Relaxed structures: RaPo

Films of RaPo were cut with (001) or (110) faces. Each has the bulk's composition, and bare surfaces. The in-plane lattice was held at the bulk's, and all atoms relaxed.

The (001) surface of RaPo (Fm-3m), 14.6 Å film, relaxed in HSE06 (VASP):
8
Lattice="5.2141 0 0 0 5.2141 0 0 0 23.9154" pbc="T T F"
Po 0 0 6.405
Ra 2.607 2.607 6.525
Ra 0 0 10.084
Po 2.607 2.607 10.127
Po 0 0 13.788
Ra 2.607 2.607 13.831
Ra 0 0 17.391
Po 2.607 2.607 17.511

The (001) surface of RaPo (Fm-3m), 14.6 Å film, relaxed in PBEsol (VASP):
8
Lattice="5.1463 0 0 0 5.1463 0 0 0 23.9154" pbc="T T F"
Po 0 0 6.488
Ra 2.573 2.573 6.589
Ra 0 0 10.115
Po 2.573 2.573 10.152
Po 0 0 13.763
Ra 2.573 2.573 13.801
Ra 0 0 17.327
Po 2.573 2.573 17.427

The (001) surface of RaPo (Fm-3m), 14.6 Å film, relaxed in r2SCAN (VASP):
8
Lattice="5.2323 0 0 0 5.2323 0 0 0 23.9154" pbc="T T F"
Po 0 0 6.394
Ra 2.616 2.616 6.503
Ra 0 0 10.081
Po 2.616 2.616 10.122
Po 0 0 13.794
Ra 2.616 2.616 13.834
Ra 0 0 17.413
Po 2.616 2.616 17.521

The (110) surface of RaPo (Fm-3m), 12.9 Å film, relaxed in HSE06 (VASP):
10
Lattice="5.2141 0 0 0 7.3739 0 0 0 23.2912" pbc="T T F"
Po 2.607 0 6.43
Ra 2.607 3.687 6.621
Ra 0 0 8.942
Po 0 3.687 9.022
Po 2.607 0 11.646
Ra 2.607 3.687 11.646
Ra 0 0 14.349
Po 0 3.687 14.27
Ra 2.607 3.687 16.67
Po 2.607 0 16.861

The (110) surface of RaPo (Fm-3m), 12.9 Å film, relaxed in PBEsol (VASP):
10
Lattice="5.1463 0 0 0 7.278 0 0 0 23.2912" pbc="T T F"
Po 2.573 0 6.505
Ra 2.573 3.639 6.672
Ra 0 0 8.99
Po 0 3.639 9.06
Po 2.573 0 11.646
Ra 2.573 3.639 11.646
Po 0 3.639 14.231
Ra 0 0 14.301
Ra 2.573 3.639 16.619
Po 2.573 0 16.786

The (110) surface of RaPo (Fm-3m), 12.9 Å film, relaxed in r2SCAN (VASP):
10
Lattice="5.2323 0 0 0 7.3996 0 0 0 23.2912" pbc="T T F"
Po 2.616 0 6.42
Ra 2.616 3.7 6.598
Ra 0 0 8.937
Po 0 3.7 9.012
Po 2.616 0 11.646
Ra 2.616 3.7 11.646
Po 0 3.7 14.279
Ra 0 0 14.354
Ra 2.616 3.7 16.693
Po 2.616 0 16.871
